Relaxed point defects in TaNbO4 (C2/m)

Each is one defect in a periodic cell, named by the atoms that it adds and removes. Nearby atoms may have rearranged, and its site needn't be the most stable one. Unless it was free, the lattice is the bulk crystal's, which may come from another functional.

One O vacancy (Nb12O47Ta12), loosely relaxed in r2SCAN:
71
Lattice="4.0501 -5.8085 6.3352 4.0501 5.8085 6.3352 -9.1397 -5.8085 6.4357" pbc="T T T"
O 0.063 -0.004 2.121
Nb -0.47 0 4.165
O 1.898 0 4.156
O -2.583 -3.87 4.284
O 0.156 -1.94 4.287
Ta -4.445 -3.872 4.685
Ta 2.168 -1.94 4.65
Ta 2.167 1.94 4.652
O -0.701 -3.876 6.299
O -0.673 -0.002 6.288
O 2.216 -5.808 6.41
O 2.188 -1.939 6.432
O 2.189 1.943 6.434
O -4.454 -3.939 6.474
Ta -7.176 -5.809 8.121
Ta -0.686 -3.884 8.08
Ta -0.66 0 8.069
O 1.342 -3.882 8.443
O 1.341 3.885 8.443
O -2.557 -7.687 8.471
Nb 2.039 -5.807 8.511
O -2.557 -3.936 8.473
O -5.251 -1.955 8.525
Nb 1.999 -1.943 8.539
O 4.074 -1.941 8.455
O -2.526 -0.003 8.485
O 1.346 0.002 8.452
Nb 1.999 1.946 8.541
O 4.074 1.933 8.457
O -6.972 -7.742 8.621
Nb -4.657 -7.642 8.57
O -0.389 -5.808 8.572
Nb -4.656 -3.972 8.571
O -6.968 -3.875 8.62
O -0.392 -1.941 8.569
O -0.392 1.942 8.569
Nb -3.066 -7.696 10.543
O -0.67 -7.74 10.543
Nb -3.064 -3.921 10.545
O -0.669 -3.877 10.544
Nb 3.548 -1.935 10.526
O 5.927 -1.937 10.495
O -0.69 0.001 10.511
Nb 3.547 1.933 10.525
O 5.926 1.937 10.496
O -2.42 -9.639 10.613
O 1.514 -5.806 10.595
O 4.206 -3.87 10.622
O -2.421 -1.978 10.612
O 1.468 -1.93 10.618
Nb -3.026 0.001 10.554
O 4.202 -0.001 10.618
O -5.119 -7.735 10.669
O -2.352 -5.809 10.712
O -5.119 -3.875 10.668
Ta -0.329 -5.808 11.037
Ta -0.394 -1.934 11.02
Ta 6.235 0.001 10.963
O 3.349 -1.935 12.634
O -3.223 -7.744 12.666
O -3.224 -3.878 12.668
O -3.106 -0.005 12.671
O -0.308 -5.806 12.821
O -0.405 -1.867 12.81
Ta 3.364 -1.925 14.415
Ta -3.198 -7.755 14.455
Ta -3.198 -3.864 14.456
Nb -0.533 -5.808 14.921
O -1.202 -3.852 14.862
O -2.91 -5.809 14.952
O -1.042 -5.805 17.009

One O vacancy (Nb12O47Ta12, charge +2), loosely relaxed in r2SCAN:
71
Lattice="4.0501 -5.8085 6.3352 4.0501 5.8085 6.3352 -9.1397 -5.8085 6.4357" pbc="T T T"
O -2.626 -1.928 2.19
O -0.003 -0.005 2.245
O 1.851 0 4.239
O 0.056 -1.951 4.309
Nb -0.491 -0.001 4.459
Ta 2.174 -1.947 4.628
Ta 2.175 1.947 4.628
Ta -4.424 -3.884 4.728
O -0.684 -3.944 6.301
O 2.199 -2.002 6.409
O 2.201 2.007 6.408
O 2.237 -5.807 6.468
O -4.375 -3.774 6.499
Ta -0.686 0 7.788
Ta -7.296 -5.808 8.124
Ta -0.673 -3.868 8.083
O 1.285 0 8.222
O -0.37 -1.894 8.399
O -2.47 -0.004 8.395
O -0.369 1.893 8.394
O -2.518 -7.722 8.503
O -5.283 -5.807 8.472
O -2.519 -3.9 8.504
O 1.425 -3.88 8.524
O -5.254 -1.938 8.5
Nb 1.983 -1.913 8.485
O 4.048 -1.914 8.461
Nb 1.984 1.913 8.484
O 4.049 1.907 8.461
O -7.017 -7.74 8.637
Nb -4.594 -7.743 8.585
O -0.322 -5.809 8.579
Nb 2.027 -5.809 8.571
O -7.019 -3.877 8.635
Nb -4.595 -3.872 8.583
O -0.627 -7.747 10.505
O -0.626 -3.871 10.506
Nb 3.546 -1.899 10.536
O 5.91 -1.928 10.498
Nb 3.545 1.896 10.536
O 5.91 1.927 10.498
O -2.37 -9.672 10.628
Nb -3.044 -7.745 10.577
Nb -3.042 -3.875 10.578
O 4.105 -3.86 10.642
O -2.369 -1.948 10.631
O 1.474 -1.852 10.557
Nb -3.011 -0.002 10.554
O 1.473 1.856 10.557
O -5.116 -7.739 10.66
O -2.383 -5.809 10.685
O 1.533 -5.806 10.679
O -5.115 -3.871 10.658
O 4.247 -0.002 10.653
O -0.71 0 10.785
Ta -0.377 -5.808 11.014
Ta 6.27 0 11.011
Ta -0.372 -1.924 11.063
O 3.365 -1.868 12.635
O -3.243 -7.756 12.685
O -3.242 -3.864 12.686
O -3.28 -0.001 12.677
O -0.373 -5.808 12.794
O -0.324 -2.032 12.835
Ta 3.378 -1.941 14.418
Ta -3.218 -7.737 14.465
Ta -3.217 -3.879 14.466
O -1.203 -3.871 14.839
Nb -0.52 -5.808 14.899
O -2.912 -5.809 14.953
O -1.031 -5.808 16.969

One O vacancy (Nb12O47Ta12, charge +1, atomic moments summing to 0.9 μB), loosely relaxed in r2SCAN:
71
Lattice="4.0501 -5.8085 6.3352 4.0501 5.8085 6.3352 -9.1397 -5.8085 6.4357" pbc="T T T"
O -2.654 -1.91 2.129
O -0.004 0.014 2.095
O 0.127 -1.916 4.222
Nb -0.403 0.004 4.219
O -2.554 -3.871 4.28
Ta 2.157 -1.873 4.631
Ta 2.165 1.881 4.639
Ta -4.414 -3.865 4.703
O -0.678 -3.856 6.299
O -0.661 -0.001 6.301
O 2.168 -5.81 6.423
O 2.159 -1.85 6.412
O 2.168 1.867 6.42
O -4.388 -3.855 6.484
Ta -7.259 -5.805 8.138
Ta -0.668 -3.867 8.082
Ta -0.666 0.001 8.085
O 1.382 -3.89 8.438
O 4.062 -1.941 8.435
O 4.057 1.932 8.435
O -2.521 -7.749 8.51
O -5.247 -5.807 8.481
Nb 2.016 -5.803 8.516
O -2.525 -3.869 8.507
O -5.241 -1.94 8.519
Nb 2.005 -1.924 8.535
O -2.522 0.002 8.496
O 1.344 0.002 8.479
Nb 2.002 1.928 8.534
O -6.987 -7.725 8.633
Nb -4.583 -7.738 8.588
O -0.357 -5.806 8.556
O -6.975 -3.885 8.634
Nb -4.585 -3.871 8.589
O -0.364 -1.938 8.569
O -0.361 1.944 8.57
O -0.634 -7.733 10.543
O -0.643 -3.878 10.538
Nb 3.559 -1.933 10.518
O 5.919 -1.948 10.472
O -0.669 0.003 10.545
Nb 3.562 1.931 10.524
O 5.91 1.954 10.475
Nb -3.046 -7.73 10.596
O 1.528 -5.795 10.591
Nb -3.042 -3.884 10.593
O 4.203 -3.886 10.585
O 1.492 -1.937 10.612
Nb -3.037 0.003 10.575
O 4.203 -0.002 10.606
O -2.384 -9.665 10.673
O -5.121 -7.657 10.66
O -2.364 -5.808 10.658
O -5.114 -3.948 10.662
O -2.386 -1.945 10.673
Ta -0.337 -5.804 11.036
Ta -0.367 -1.936 11.037
Ta 6.229 0.003 10.971
O 3.379 -1.953 12.638
O -3.224 -7.742 12.7
O -3.224 -3.874 12.699
O -3.226 0.005 12.683
O -0.33 -5.8 12.817
O -0.335 -1.944 12.818
Ta 3.385 -1.938 14.421
Ta -3.212 -7.746 14.485
Ta -3.217 -3.867 14.484
Nb -0.537 -5.802 14.933
O -1.197 -3.856 14.851
O -2.913 -5.805 14.97
O -1.054 -5.798 17.016

One O vacancy (Nb12O47Ta12, charge -2), loosely relaxed in r2SCAN:
71
Lattice="4.0501 -5.8085 6.3352 4.0501 5.8085 6.3352 -9.1397 -5.8085 6.4357" pbc="T T T"
O 0.088 -0.003 2.122
Nb -0.46 -0.001 4.147
O 1.896 0.001 4.171
O -2.587 -3.864 4.288
O 0.144 -1.949 4.298
Ta -4.461 -3.872 4.672
Ta 2.158 -1.941 4.653
Ta 2.158 1.943 4.653
O -0.707 -3.879 6.302
O -0.663 -0.002 6.28
O 2.234 -5.807 6.413
O 2.192 -1.941 6.441
O 2.193 1.944 6.44
O -4.455 -3.941 6.463
Ta -7.102 -5.811 8.132
Ta -0.685 -3.886 8.087
Ta -0.647 0 8.064
O 1.349 -3.887 8.438
O 1.349 3.889 8.437
O -2.564 -7.686 8.465
Nb 2.066 -5.807 8.515
O -2.564 -3.937 8.467
O -5.232 -1.941 8.485
Nb 2.002 -1.945 8.549
O 4.073 -1.923 8.46
O -2.517 -0.002 8.483
O 1.352 0.002 8.457
Nb 2.002 1.948 8.547
O 4.074 1.916 8.46
O -6.991 -7.76 8.634
Nb -4.674 -7.645 8.555
O -0.381 -5.808 8.567
Nb -4.673 -3.965 8.553
O -6.992 -3.86 8.632
O -0.389 -1.944 8.562
O -0.388 1.945 8.561
Nb -3.085 -7.687 10.534
O -0.674 -7.735 10.534
Nb -3.085 -3.932 10.536
O -0.673 -3.882 10.538
Nb 3.539 -1.932 10.522
O 5.919 -1.934 10.51
O -0.687 0.002 10.498
Nb 3.54 1.93 10.522
O 5.923 1.933 10.51
O -2.443 -9.621 10.63
O 1.521 -5.806 10.597
O 4.193 -3.863 10.636
O -2.442 -1.999 10.626
O 1.463 -1.936 10.624
Nb -3.009 -0.001 10.555
O 4.198 -0.001 10.637
O -5.132 -7.737 10.66
O -2.357 -5.81 10.741
O -5.132 -3.872 10.66
Ta -0.326 -5.808 11.034
Ta -0.412 -1.933 11.008
Ta 6.236 0.001 10.962
O 3.344 -1.933 12.637
O -3.25 -7.738 12.668
O -3.25 -3.884 12.669
O -3.066 -0.008 12.675
O -0.294 -5.808 12.82
O -0.41 -1.862 12.799
Ta 3.365 -1.922 14.421
Ta -3.189 -7.756 14.458
Ta -3.189 -3.864 14.458
O -1.177 -3.865 14.817
Nb -0.518 -5.807 14.932
O -2.911 -5.809 14.971
O -1.034 -5.805 17.012

One O vacancy (Nb12O47Ta12), loosely relaxed in HSE06:
71
Lattice="4.0501 -5.8085 6.3352 4.0501 5.8085 6.3352 -9.1397 -5.8085 6.4357" pbc="T T T"
O 0.063 0 2.132
Nb -0.493 -0.001 4.163
O 1.886 0 4.165
O -2.596 -3.874 4.27
O 0.159 -1.939 4.281
Ta -4.453 -3.873 4.687
Ta 2.16 -1.938 4.651
Ta 2.161 1.938 4.652
O -0.708 -3.874 6.305
O -0.683 0.001 6.298
O 2.222 -5.809 6.407
O 2.203 -1.94 6.425
O 2.203 1.94 6.426
O -4.446 -3.935 6.468
Ta -7.199 -5.808 8.116
Ta -0.675 -3.881 8.08
Ta -0.653 0.001 8.072
O -2.536 -7.69 8.49
Nb 2.045 -5.808 8.527
O -2.537 -3.928 8.491
O 1.342 -3.879 8.451
O -5.256 -1.948 8.511
Nb 2.015 -1.942 8.547
O 4.087 -1.943 8.469
O -2.514 0.001 8.497
O 1.344 0.001 8.456
Nb 2.015 1.944 8.548
O 4.087 1.941 8.47
O 1.342 3.881 8.451
O -6.948 -7.733 8.602
Nb -4.631 -7.666 8.583
O -0.376 -5.807 8.564
Nb -4.631 -3.95 8.583
O -6.945 -3.884 8.603
O -0.38 -1.939 8.561
O -0.38 1.941 8.562
Nb -3.077 -7.699 10.54
Nb -3.076 -3.919 10.542
Nb 3.532 -1.935 10.518
O 5.92 -1.939 10.5
Nb -3.042 0.001 10.543
O -0.703 0 10.524
Nb 3.531 1.933 10.518
O 5.92 1.937 10.501
O -2.417 -9.64 10.617
O -5.13 -7.736 10.649
O -0.676 -7.74 10.552
O 1.498 -5.808 10.589
O -5.129 -3.88 10.648
O -0.676 -3.877 10.552
O 4.21 -3.872 10.617
O -2.417 -1.977 10.616
O 1.455 -1.933 10.605
O 4.205 -0.001 10.612
O -2.355 -5.809 10.715
Ta -0.34 -5.808 11.037
Ta -0.403 -1.936 11.021
Ta 6.225 -0.001 10.966
O 3.342 -1.935 12.64
O -3.238 -7.74 12.676
O -3.238 -3.877 12.677
O -3.129 -0.001 12.676
O -0.3 -5.808 12.813
O -0.396 -1.875 12.803
Ta 3.375 -1.926 14.415
Ta -3.191 -7.754 14.454
Ta -3.191 -3.863 14.455
O -1.207 -3.86 14.848
O -2.905 -5.809 14.941
Nb -0.52 -5.809 14.926
O -1.058 -5.809 16.991

One O vacancy (Nb12O47Ta12, charge -2), loosely relaxed in HSE06:
71
Lattice="4.0501 -5.8085 6.3352 4.0501 5.8085 6.3352 -9.1397 -5.8085 6.4357" pbc="T T T"
O 0.091 -0.001 2.137
Nb -0.473 -0.001 4.14
O 1.886 -0.001 4.181
O -2.603 -3.867 4.27
O 0.142 -1.949 4.296
Ta 2.151 1.941 4.649
Ta -4.468 -3.872 4.676
Ta 2.151 -1.943 4.651
O -0.718 -3.878 6.308
O -0.673 0 6.292
O 2.239 -5.808 6.4
O 2.198 -1.943 6.431
O 2.2 1.941 6.429
O -4.446 -3.932 6.458
Ta -7.082 -5.809 8.131
Ta -0.677 -3.885 8.085
Ta -0.641 0.001 8.067
O 1.345 -3.885 8.439
O 1.345 3.886 8.438
O -2.545 -7.69 8.486
Nb 2.085 -5.808 8.52
O -2.545 -3.926 8.486
O -5.234 -1.921 8.481
O 4.075 -1.92 8.474
O -2.503 0.002 8.5
O 1.347 0.002 8.459
O 4.076 1.919 8.474
O -6.979 -7.766 8.632
Nb -4.659 -7.683 8.567
O -0.376 -5.807 8.557
O -6.98 -3.852 8.63
Nb -4.657 -3.928 8.565
O -0.382 -1.941 8.554
Nb 2.016 -1.946 8.553
O -0.382 1.943 8.554
Nb 2.017 1.948 8.551
Nb -3.1 -7.686 10.534
O -0.672 -7.737 10.537
Nb -3.099 -3.931 10.533
O -0.672 -3.881 10.54
Nb 3.523 -1.932 10.514
O 5.907 -1.935 10.518
O -0.695 0.001 10.51
Nb 3.523 1.93 10.514
O 5.91 1.933 10.518
O -2.433 -9.623 10.632
O -5.143 -7.744 10.649
O 1.505 -5.809 10.581
O -5.142 -3.869 10.647
O 4.192 -3.862 10.633
O -2.432 -1.996 10.628
O 1.447 -1.939 10.607
Nb -3.022 0 10.552
O 4.195 -0.001 10.629
O -2.354 -5.809 10.737
Ta -0.332 -5.808 11.03
Ta -0.419 -1.936 11.012
Ta 6.227 0 10.957
O 3.333 -1.931 12.643
O -3.259 -7.734 12.676
O -3.259 -3.882 12.676
O -3.069 -0.005 12.68
O -0.279 -5.81 12.808
O -0.399 -1.875 12.794
Ta 3.373 -1.922 14.42
Ta -3.182 -7.756 14.46
Ta -3.18 -3.862 14.46
O -1.179 -3.886 14.812
Nb -0.505 -5.807 14.933
O -2.911 -5.809 14.968
O -1.047 -5.809 16.994

One interstitial H atom (HNb6O24Ta6, net moment 1 μB), relaxed in r2SCAN with the lattice free:
37
Lattice="-4.0381 1.9875 -6.3344 -2.5828 3.8194 6.366 6.5663 5.7458 -0.1114" pbc="T T T"
O 2.493 7.705 -4.353
O -0.27 5.8 -4.339
Nb 0.417 7.716 -4.254
O -1.802 3.848 -4.046
Nb 2.054 3.936 -2.255
O 2.717 5.847 -2.263
Nb 1.986 7.734 -2.283
O -2.187 1.99 -2.187
O -0.049 7.756 -2.168
O -3.924 3.934 -2.125
O 0.003 3.933 -2.106
O -2.243 5.837 -2.133
Ta 4.709 5.819 -1.8
Ta -1.852 3.921 -1.717
Ta -1.908 7.762 -1.75
O 1.973 4.234 -0.208
O 1.816 7.67 -0.174
O -4.741 5.732 -0.068
O 4.692 5.8 -0.02
O -1.899 7.778 0.041
O -1.887 3.88 0.075
H 0.789 2.424 0.618
Ta 1.726 3.679 1.479
Ta 1.815 7.645 1.614
Ta -4.801 5.792 1.716
O -0.046 7.684 2.04
O 3.861 7.718 1.988
O -2.729 5.771 2.078
O 2.128 9.618 2.096
Nb -2.088 3.882 2.152
O -0.06 4.034 2.157
O 2.114 5.785 2.178
Nb -2.103 7.735 2.156
O 1.811 7.718 4.09
O -2.569 3.883 4.238
Nb -0.514 3.865 4.197
O 0.071 5.791 4.321

Hf in place of one Ta atom (HfNb12O48Ta11, atomic moments summing to 0.9 μB), loosely relaxed in r2SCAN:
72
Lattice="4.0501 -5.8085 6.3352 4.0501 5.8085 6.3352 -9.1397 -5.8085 6.4357" pbc="T T T"
O -0.075 0.002 2.134
Nb -0.484 0.001 4.198
O 1.859 0.001 4.182
O -2.565 -3.868 4.267
O 0.122 -1.916 4.273
Ta 2.18 -1.939 4.622
Ta 2.184 1.942 4.623
Ta -4.423 -3.87 4.694
O -0.694 -3.869 6.28
O -0.646 -0.003 6.294
O 2.165 -5.807 6.416
O 2.179 -1.953 6.411
O 2.179 1.961 6.411
O -4.413 -3.85 6.474
Hf -7.265 -5.81 8.096
Ta -0.689 -3.867 8.063
Ta -0.669 -0.001 8.08
O 1.352 -3.894 8.431
O 4.065 -1.937 8.425
O 1.362 -0.001 8.444
O 4.065 1.929 8.424
O 1.357 3.899 8.441
O -5.2 -5.808 8.495
O -0.389 -5.808 8.544
Nb 1.976 -5.806 8.507
O -2.537 -3.876 8.481
O -5.243 -1.93 8.5
Nb 2.003 -1.936 8.521
O -2.526 -0.002 8.453
Nb 2.003 1.937 8.522
Nb -4.6 -7.738 8.594
Nb -4.605 -3.876 8.592
O -0.364 -1.939 8.553
O -0.361 1.938 8.553
O -6.969 -7.784 8.667
O -6.967 -3.832 8.663
O -0.65 -7.738 10.52
O -0.654 -3.877 10.522
Nb 3.549 -1.935 10.504
O 5.908 -1.933 10.488
O -0.655 0 10.528
Nb 3.55 1.933 10.503
O 5.905 1.934 10.489
Nb -3.039 -7.748 10.565
O -2.385 -5.809 10.644
O 1.499 -5.798 10.605
Nb -3.034 -3.869 10.567
O 4.178 -3.891 10.614
O -2.367 -1.941 10.606
O 1.484 -1.936 10.601
Nb -3.032 -0.001 10.568
O 4.191 -0.002 10.591
O -5.101 -7.744 10.68
O -5.096 -3.869 10.68
Ta -0.375 -5.808 11.014
Ta -0.372 -1.937 11.029
Ta 6.227 0.002 10.964
O 3.357 -1.943 12.617
O -3.232 -0.01 12.582
O -3.211 -7.756 12.674
O -3.209 -3.86 12.674
O -0.358 -5.81 12.792
O -0.362 -1.949 12.809
Ta 3.364 -1.942 14.4
Ta -3.207 -7.747 14.46
Ta -3.205 -3.869 14.459
O -1.192 -3.876 14.829
O 1.518 -1.939 14.816
Nb -0.541 -5.808 14.91
O -2.926 -5.808 14.963
O 1.682 -3.869 16.949
O -1.067 -5.802 16.985

Hf in place of one Ta atom (HfNb24O96Ta23, charge -1), loosely relaxed in r2SCAN:
144
Lattice="13.1898 0 -0.1005 2.5448 11.617 -6.3854 -2.5448 11.617 6.3854" pbc="T T T"
O 13.865 11.617 -6.389
Ta 11.015 9.682 -4.743
Hf 4.43 11.617 -4.715
Ta 11.015 13.552 -4.743
O 13.022 9.677 -4.358
O 13.022 13.557 -4.358
Nb 13.698 7.745 -4.279
O 9.159 9.671 -4.33
O 2.503 11.616 -4.27
O 6.5 11.617 -4.309
O 11.296 11.617 -4.251
Nb 13.694 11.617 -4.268
O 9.159 13.561 -4.33
Nb 13.698 15.489 -4.279
O 11.314 7.743 -4.249
O 4.739 9.637 -4.151
Nb 7.098 9.681 -4.219
O 4.739 13.597 -4.151
Nb 7.098 13.553 -4.219
O 11.314 15.49 -4.248
O 11.02 5.807 -2.28
O 11.015 9.676 -2.281
O 11.016 13.559 -2.28
O 11.02 17.428 -2.28
O 9.306 3.869 -2.171
O 13.177 3.871 -2.194
Nb 8.64 5.804 -2.245
Nb 2.044 7.739 -2.195
O 4.422 7.734 -2.217
O 9.307 7.737 -2.169
O 13.175 7.745 -2.196
Nb 8.644 9.676 -2.246
Nb 2.045 11.617 -2.2
O 4.422 11.617 -2.203
O 9.295 11.617 -2.175
O 13.165 11.618 -2.177
Nb 8.644 13.558 -2.245
Nb 2.044 15.494 -2.194
O 4.422 15.5 -2.217
O 9.308 15.497 -2.169
O 13.175 15.491 -2.196
Nb 8.64 17.43 -2.245
O 9.306 19.365 -2.171
O 13.177 19.366 -2.195
O 2.712 5.802 -2.114
O 6.583 5.804 -2.144
O 2.704 9.672 -2.114
O 6.589 9.679 -2.132
O 2.705 13.562 -2.114
O 6.589 13.557 -2.132
O 2.712 17.432 -2.114
O 6.583 17.433 -2.144
Ta 11.318 3.87 -1.788
Ta 11.317 7.745 -1.788
Ta 4.723 9.684 -1.751
Ta 11.314 11.617 -1.789
Ta 4.723 13.551 -1.751
Ta 11.317 15.49 -1.788
Ta 11.318 19.364 -1.789
Ta 4.724 5.807 -1.736
Ta 4.724 17.428 -1.736
O 8.451 1.935 -0.145
O 1.868 3.863 -0.087
O 8.457 5.805 -0.138
O 1.858 7.736 -0.088
O 8.466 9.675 -0.138
O 1.884 11.617 -0.088
O 8.465 13.559 -0.138
O 1.858 15.498 -0.087
O 8.457 17.428 -0.138
O 1.868 19.371 -0.087
O 8.451 21.299 -0.145
O 11.334 3.873 -0.002
O 11.335 7.742 -0.001
O 4.736 9.672 0.041
O 11.321 11.617 -0.004
O 4.736 13.562 0.041
O 11.335 15.491 -0.001
O 11.334 19.36 -0.002
O 4.737 1.954 0.051
O 4.744 5.808 0.051
O 4.744 17.426 0.052
O 4.737 21.279 0.051
Ta 8.474 5.807 1.649
Ta 8.475 9.68 1.648
Ta 8.475 13.553 1.648
Ta 8.474 17.426 1.649
Ta 1.885 3.869 1.703
Ta 1.878 7.743 1.699
Ta 1.875 11.617 1.696
Ta 1.878 15.49 1.7
Ta 1.885 19.365 1.703
O 10.484 5.808 2.03
O 6.615 9.677 2.048
O 10.484 9.676 2.033
O 6.615 13.555 2.048
O 10.484 13.557 2.033
O 10.484 17.426 2.031
O 0.021 3.88 2.105
O 3.898 3.888 2.076
O 6.616 5.811 2.056
O 0.019 7.739 2.106
O 3.889 7.747 2.076
O 8.772 7.743 2.138
Nb 11.153 7.743 2.107
Nb 4.556 9.682 2.146
O 0.016 11.616 2.077
O 3.894 11.617 2.076
O 8.765 11.617 2.131
Nb 11.147 11.617 2.098
Nb 4.556 13.552 2.146
O 0.019 15.492 2.106
O 3.889 15.487 2.076
O 8.772 15.491 2.138
Nb 11.153 15.491 2.107
O 6.616 17.42 2.057
O 3.898 19.346 2.076
O 0.02 19.351 2.105
O 2.18 5.813 2.197
Nb 4.56 5.815 2.157
O 2.178 9.68 2.18
O 2.178 13.553 2.18
O 2.179 17.421 2.197
Nb 4.559 17.419 2.157
Nb 6.093 9.683 4.131
O 8.471 9.678 4.103
Nb 6.093 13.551 4.131
O 8.471 13.556 4.104
Nb -0.499 7.747 4.192
O 1.884 7.746 4.154
O 0.18 9.676 4.233
O 4.034 9.685 4.23
Nb -0.492 11.617 4.187
O 1.886 11.617 4.158
O 6.757 11.617 4.203
O 10.623 11.618 4.177
O 0.179 13.557 4.233
O 4.034 13.552 4.23
Nb -0.499 15.486 4.192
O 1.884 15.488 4.155
Ta 8.775 11.617 4.599
Ta 2.178 9.681 4.651
Ta 2.177 13.554 4.651
O -0.677 11.616 6.199

N in place of one O atom (NNb12O47Ta12, charge +1), loosely relaxed in r2SCAN:
72
Lattice="4.0501 -5.8085 6.3352 4.0501 5.8085 6.3352 -9.1397 -5.8085 6.4357" pbc="T T T"
O 0.004 -0.003 2.038
N 1.932 0 4.093
Nb -0.443 -0.001 4.17
O -2.566 -3.864 4.271
O 0.153 -1.97 4.258
Ta 2.167 -1.881 4.639
Ta 2.167 1.883 4.638
Ta -4.413 -3.873 4.685
O -0.711 -3.886 6.294
O -0.678 -0.002 6.277
O 2.148 -5.805 6.42
O 2.173 -1.906 6.428
O 2.174 1.912 6.428
O -4.4 -3.871 6.468
Ta -0.683 -3.874 8.073
Ta -0.672 -0.001 8.059
Ta -7.277 -5.809 8.215
O 4.047 -1.946 8.422
O 4.048 1.939 8.423
Nb -4.607 -7.754 8.546
Nb 2.01 -5.807 8.534
Nb -4.609 -3.861 8.546
O 1.325 -3.881 8.453
O -2.554 -3.838 8.527
O -5.225 -1.934 8.481
Nb 1.987 -1.937 8.519
O -2.522 -0.004 8.523
O 1.327 0.001 8.468
Nb 1.988 1.939 8.519
O 1.326 3.882 8.454
O -6.922 -7.757 8.579
O -5.041 -5.808 8.597
O -0.434 -5.808 8.572
O -6.922 -3.86 8.579
O -0.394 -1.94 8.565
O -0.394 1.94 8.565
O 5.928 -1.924 10.439
O 5.928 1.924 10.441
Nb 3.546 -1.929 10.511
Nb 3.546 1.926 10.512
O -5.068 -7.819 10.642
Nb -3.037 -7.752 10.631
O -0.687 -7.739 10.556
O -2.483 -5.809 10.593
O 1.484 -5.806 10.607
Nb -3.037 -3.866 10.632
O -0.686 -3.879 10.556
O -5.068 -3.791 10.641
O 4.203 -3.841 10.593
O 1.485 -1.94 10.607
Nb -3.039 -0.001 10.612
O -0.678 -0.001 10.557
O 4.193 -0.001 10.578
O -2.403 -9.664 10.677
O -2.402 -1.956 10.677
Ta -0.355 -5.808 11.025
Ta -0.362 -1.935 11.02
Ta 6.219 0 10.969
O 3.342 -1.928 12.629
O -3.225 -7.716 12.701
O -3.225 -3.904 12.702
O -3.14 -0.002 12.737
O -0.356 -5.807 12.809
O -0.349 -1.937 12.803
Ta 3.368 -1.936 14.407
Ta -3.233 -7.735 14.493
Ta -3.232 -3.884 14.494
O -1.174 -3.873 14.819
Nb -0.531 -5.808 14.939
O 1.498 -1.976 14.862
O -2.899 -5.809 14.952
O -1.051 -5.806 17.021

N in place of one O atom (NNb12O47Ta12, atomic moments summing to 0.9 μB), loosely relaxed in r2SCAN:
72
Lattice="4.0501 -5.8085 6.3352 4.0501 5.8085 6.3352 -9.1397 -5.8085 6.4357" pbc="T T T"
O 0.003 -0.003 2.043
N 1.906 0 4.099
Nb -0.448 -0.001 4.163
O -2.569 -3.867 4.274
O 0.142 -1.97 4.26
Ta 2.16 -1.879 4.639
Ta 2.16 1.881 4.638
Ta -4.417 -3.872 4.694
O -0.702 -3.889 6.293
O -0.674 -0.002 6.277
O 2.149 -5.805 6.423
O 2.169 -1.908 6.431
O 2.171 1.913 6.43
O -4.395 -3.865 6.476
Ta -0.676 -3.876 8.073
Ta -0.671 -0.001 8.06
Ta -7.263 -5.809 8.198
O 4.055 -1.934 8.42
O 4.055 1.927 8.42
O -5.15 -5.807 8.537
Nb 2.011 -5.807 8.543
O -2.538 -3.861 8.513
O 1.336 -3.876 8.455
O -5.228 -1.93 8.489
Nb 1.992 -1.933 8.525
O -2.52 -0.004 8.515
O 1.325 0.001 8.464
Nb 1.992 1.934 8.525
O 1.337 3.878 8.454
O -6.939 -7.759 8.585
Nb -4.602 -7.757 8.57
O -0.402 -5.809 8.574
O -6.938 -3.858 8.584
Nb -4.603 -3.859 8.57
O -0.388 -1.939 8.563
O -0.388 1.939 8.563
O 5.924 -1.923 10.444
O 5.924 1.923 10.445
Nb 3.544 -1.926 10.505
Nb 3.544 1.924 10.505
Nb -3.04 -7.752 10.606
O -0.674 -7.742 10.552
O -2.431 -5.809 10.621
O 1.484 -5.806 10.612
Nb -3.04 -3.867 10.607
O -0.674 -3.876 10.552
O 4.192 -3.84 10.595
O 1.482 -1.935 10.609
Nb -3.041 -0.001 10.602
O -0.672 0 10.555
O 4.197 -0.001 10.589
O -2.392 -9.672 10.673
O -5.086 -7.793 10.654
O -5.086 -3.816 10.652
O -2.392 -1.948 10.672
Ta -0.36 -5.808 11.035
Ta -0.367 -1.936 11.029
Ta 6.217 0 10.971
O 3.349 -1.924 12.627
O -3.224 -7.725 12.695
O -3.225 -3.897 12.695
O -3.163 -0.003 12.721
O -0.35 -5.807 12.819
O -0.345 -1.941 12.811
Ta 3.376 -1.934 14.408
Ta -3.225 -7.739 14.484
Ta -3.225 -3.88 14.485
O -1.178 -3.878 14.826
O 1.514 -1.954 14.847
Nb -0.529 -5.808 14.947
O -2.898 -5.809 14.954
O -1.054 -5.806 17.027
